Relaxed crystal structures

CuMgV2O6 (C2221), relaxed in r2SCAN+U:
{"group": "C222_1", "cell": {"a": 5.11, "b": 8.859, "c": 11.264}, "sites": [["Cu", "4a", 0.1724, 0, 0], ["Mg", "4b", 0, 0.8459, 0.25], ["V", "4b", 0, 0.1957, 0.25], ["V", "4b", 0, 0.5179, 0.25], ["O", "8c", 0.1431, 0.3372, 0.1623], ["O", "8c", 0.173, 0.0157, 0.1595], ["O", "8c", 0.1864, 0.3369, 0.8329]]}

CuMgV2O6 (P-1), relaxed in r2SCAN+U:
{"group": "P-1", "cell": {"a": 6.525, "b": 6.109, "c": 5.825, "alpha": 89.93, "beta": 103.2, "gamma": 103.41}, "sites": [["Cu", "2i", 0.67, 0.7895, 0.773], ["V", "2i", 0.6693, 0.2866, 0.7873], ["V", "2i", 0.832, 0.0502, 0.3049], ["Mg", "2i", 0.8209, 0.5733, 0.3187], ["O", "2i", 0.823, 0.8494, 0.1035], ["O", "2i", 0.8091, 0.3128, 0.0862], ["O", "2i", 0.8647, 0.8418, 0.5581], ["O", "2i", 0.8331, 0.3297, 0.5763], ["O", "2i", 0.5027, 0.9766, 0.2634], ["O", "2i", 0.4873, 0.5257, 0.2513]]}

CuMgV2O6 (P1), relaxed in r2SCAN+U:
{"group": "P1", "cell": {"a": 4.902, "b": 4.993, "c": 5.364, "alpha": 115.74, "beta": 91.15, "gamma": 118.36}, "sites": [["Cu", "1a", 0, 0, 0], ["Mg", "1a", 0.2794, 0.5623, 0.8717], ["V", "1a", 0.4971, 0.9967, 0.4949], ["V", "1a", 0.7972, 0.5735, 0.3768], ["O", "1a", 0.0873, 0.7687, 0.1884], ["O", "1a", 0.2022, 0.7848, 0.6701], ["O", "1a", 0.4497, 0.5234, 0.2066], ["O", "1a", 0.5664, 0.4183, 0.6527], ["O", "1a", 0.7198, 0.1246, 0.2042], ["O", "1a", 0.8719, 0.0636, 0.6815]]}

CuMgV2O6 (Amm2), relaxed in r2SCAN+U:
{"group": "Amm2", "cell": {"a": 5.236, "b": 5.271, "c": 10.005}, "sites": [["Cu", "2a", 0, 0, 0], ["Mg", "2b", 0.5, 0, 0.1246], ["V", "2a", 0, 0, 0.6284], ["V", "2b", 0.5, 0, 0.4807], ["O", "2a", 0, 0, 0.7912], ["O", "2b", 0.5, 0, 0.3172], ["O", "8f", 0.2503, 0.238, 0.5541]]}

CuMgV2O6 (P21/c), relaxed in r2SCAN+U:
{"group": "P2_1/n", "cell": {"a": 9.711, "b": 8.815, "c": 5.217, "beta": 100.13}, "sites": [["V", "4e", 0.0135, 0.9001, 0.2281], ["Mg", "4e", 0.0035, 0.267, 0.2569], ["Cu", "4e", 0.3032, 0.0927, 0.182], ["V", "4e", 0.3075, 0.9087, 0.685], ["O", "4e", 0.0988, 0.0791, 0.1166], ["O", "4e", 0.1168, 0.9152, 0.6129], ["O", "4e", 0.3913, 0.2605, 0.3751], ["O", "4e", 0.3838, 0.7539, 0.8672], ["O", "4e", 0.3693, 0.0689, 0.846], ["O", "4e", 0.365, 0.9093, 0.3988]]}

CuMgV2O6 (Pca21), relaxed in r2SCAN+U:
{"group": "Pca2_1", "cell": {"a": 19.416, "b": 5.301, "c": 8.818}, "sites": [["V", "4a", 0.3844, 0.5538, 0.648], ["V", "4a", 0.3707, 0.114, 0.8524], ["Mg", "4a", 0.3793, 0.0785, 0.4894], ["Mg", "4a", 0.3791, 0.5953, 0.0172], ["V", "4a", 0.2753, 0.798, 0.3436], ["Cu", "4a", 0.2684, 0.2936, 0.159], ["Cu", "4a", 0.4731, 0.5916, 0.3394], ["V", "4a", 0.471, 0.0878, 0.1609], ["O", "4a", 0.1813, 0.7746, 0.3426], ["O", "4a", 0.1698, 0.2497, 0.1692], ["O", "4a", 0.3179, 0.7281, 0.5117], ["O", "4a", 0.3224, 0.2547, 0.9838], ["O", "4a", 0.3105, 0.6422, 0.1954], ["O", "4a", 0.3017, 0.1016, 0.3306], ["O", "4a", 0.574, 0.5772, 0.3286], ["O", "4a", 0.5647, 0.0964, 0.1648], ["O", "4a", 0.4292, 0.4214, 0.5045], ["O", "4a", 0.4325, 0.9307, 0.008], ["O", "4a", 0.4429, 0.3882, 0.1597], ["O", "4a", 0.4432, 0.9457, 0.3225]]}

CuMgV2O6 (P-1), relaxed in r2SCAN+U:
{"group": "P-1", "cell": {"a": 4.925, "b": 4.979, "c": 9.66, "alpha": 76.55, "beta": 75.49, "gamma": 61.08}, "sites": [["Cu", "2i", 0.1855, 0.1894, 0.4596], ["Mg", "2i", 0.3168, 0.3276, 0.0325], ["V", "2i", 0.0682, 0.063, 0.7792], ["V", "2i", 0.4135, 0.4326, 0.7189], ["O", "2i", 0.092, 0.3492, 0.8716], ["O", "2i", 0.1438, 0.783, 0.6359], ["O", "2i", 0.2169, 0.5821, 0.3606], ["O", "2i", 0.2989, 0.9239, 0.1315], ["O", "2i", 0.3586, 0.6902, 0.8687], ["O", "2i", 0.4046, 0.149, 0.6353]]}

CuMgV2O6 (Pna21), relaxed in r2SCAN+U:
{"group": "Pna2_1", "cell": {"a": 4.978, "b": 8.728, "c": 9.541}, "sites": [["Mg", "4a", 0.1907, 0.1478, 0.578], ["V", "4a", 0.6961, 0.0389, 0.8031], ["Cu", "4a", 0.1953, 0.1617, 1.0099], ["V", "4a", 0.8097, 0.1567, 0.3109], ["O", "4a", 0.9881, 0.3166, 0.4303], ["O", "4a", 0.5174, 0.489, 0.4248], ["O", "4a", 0.638, 1.0128, 0.2108], ["O", "4a", 0.1523, 0.1622, 0.2128], ["O", "4a", 0.833, 0.1603, 0.6833], ["O", "4a", 0.5421, 0.1522, 0.9221]]}

CuMgV2O6 (P21/c), relaxed in r2SCAN+U:
{"group": "P2_1/a", "cell": {"a": 12.702, "b": 6.101, "c": 5.821, "beta": 103.53}, "sites": [["Cu", "4e", 0.8351, 0.8606, 0.7731], ["V", "4e", 0.8345, 0.369, 0.7872], ["V", "4e", 0.9159, 0.0904, 0.3036], ["Mg", "4e", 0.9111, 0.617, 0.3198], ["O", "4e", 0.9122, 0.8907, 0.103], ["O", "4e", 0.9044, 0.361, 0.0861], ["O", "4e", 0.9326, 0.8756, 0.5587], ["O", "4e", 0.9163, 0.3716, 0.5763], ["O", "4e", 0.7509, 0.0925, 0.2578], ["O", "4e", 0.7445, 0.6449, 0.2577]]}

CuMgGeVO6 (P-1), relaxed in r2SCAN+U:
{"group": "P-1", "cell": {"a": 6.442, "b": 6.201, "c": 5.902, "alpha": 85.52, "beta": 105.73, "gamma": 105.14}, "sites": [["Cu", "2i", 0.6568, 0.8067, 0.7629], ["V", "2i", 0.6645, 0.2894, 0.7897], ["Ge", "2i", 0.8399, 0.0367, 0.2834], ["Mg", "2i", 0.8204, 0.567, 0.3084], ["O", "2i", 0.831, 0.8324, 0.095], ["O", "2i", 0.8045, 0.2933, 0.1032], ["O", "2i", 0.8712, 0.8354, 0.5552], ["O", "2i", 0.8309, 0.3518, 0.5969], ["O", "2i", 0.5286, 0.9723, 0.2759], ["O", "2i", 0.4784, 0.5152, 0.2467]]}

CuMgSnVO6 (P-1), relaxed in r2SCAN+U:
{"group": "P-1", "cell": {"a": 6.435, "b": 6.293, "c": 6.143, "alpha": 90.27, "beta": 104.5, "gamma": 104.72}, "sites": [["Cu", "2i", 0.7261, 0.7987, 0.81], ["V", "2i", 0.697, 0.3011, 0.7955], ["Sn", "2i", 0.8082, 0.073, 0.3186], ["Mg", "2i", 0.799, 0.5749, 0.3178], ["O", "2i", 0.8173, 0.8275, 0.1199], ["O", "2i", 0.815, 0.3256, 0.1018], ["O", "2i", 0.8449, 0.8338, 0.5541], ["O", "2i", 0.8324, 0.3296, 0.5582], ["O", "2i", 0.4637, 0.9743, 0.2533], ["O", "2i", 0.4534, 0.5088, 0.2479]]}

CuMgSnVO6 (P21/c), relaxed in r2SCAN+U:
{"group": "P2_1/n", "cell": {"a": 9.854, "b": 9.014, "c": 5.356, "beta": 99.87}, "sites": [["Sn", "4e", 0.0097, 0.9021, 0.2398], ["Mg", "4e", 0.0036, 0.2782, 0.2371], ["Cu", "4e", 0.3109, 0.0896, 0.1906], ["V", "4e", 0.3093, 0.9107, 0.7034], ["O", "4e", 0.1035, 0.0874, 0.1235], ["O", "4e", 0.1156, 0.922, 0.6185], ["O", "4e", 0.3818, 0.2531, 0.4029], ["O", "4e", 0.3904, 0.7587, 0.8843], ["O", "4e", 0.3701, 0.0667, 0.8593], ["O", "4e", 0.3627, 0.913, 0.4229]]}

CuMgV2O6 (C2), relaxed in r2SCAN+U:
{"group": "C2", "cell": {"a": 10.362, "b": 5.957, "c": 14.005, "beta": 89.39}, "sites": [["V", "4c", 0.2611, 0.23, 0.0115], ["V", "4c", 0.6422, 0.0123, 0.1602], ["V", "4c", 0.8346, 0.0082, 0.322], ["V", "4c", 0.3268, 0.0092, 0.4524], ["Cu", "4c", -0.0059, 0.0124, 0.1155], ["Cu", "4c", 0.3289, 0.0066, 0.2121], ["Mg", "4c", 0.5815, 0.2592, 0.3397], ["Mg", "4c", 0.5814, 0.7598, 0.3392], ["O", "4c", 0.3186, 0.0061, 0.0733], ["O", "4c", 0.8121, 0.0076, 0.0808], ["O", "4c", 0.1045, 0.2742, 0.0915], ["O", "4c", 0.1019, 0.7447, 0.0891], ["O", "4c", 0.9887, 0.0095, 0.2699], ["O", "4c", 0.5175, 0.0104, 0.2493], ["O", "4c", 0.2424, 0.2979, 0.254], ["O", "4c", 0.2418, 0.7188, 0.2532], ["O", "4c", 0.6707, 0.0093, 0.4199], ["O", "4c", 0.1732, 0.0093, 0.4142], ["O", "4c", 0.4034, 0.2441, 0.4113], ["O", "4c", 0.4033, 0.7744, 0.4111]]}

CuMgV2O6 (P2/c), relaxed in r2SCAN+U:
{"group": "P2/c", "cell": {"a": 5.175, "b": 8.768, "c": 10.238, "beta": 110.49}, "sites": [["Cu", "4g", 0.1435, 0.1416, 0.4509], ["Mg", "2e", 0, 0.4714, 0.25], ["Mg", "2f", 0.5, 0.6496, 0.25], ["V", "2e", 0, 0.8472, 0.25], ["V", "2f", 0.5, 0.9992, 0.25], ["V", "4g", 0.3612, 0.3296, 0.0556], ["O", "4g", 0.2307, 0.3382, 0.8682], ["O", "4g", 0.2462, 0.1715, 0.651], ["O", "4g", 0.255, 0.4775, 0.1331], ["O", "4g", 0.2587, 0.007, 0.8489], ["O", "4g", 0.2722, 0.1607, 0.1158], ["O", "4g", 0.2905, 0.332, 0.3902]]}
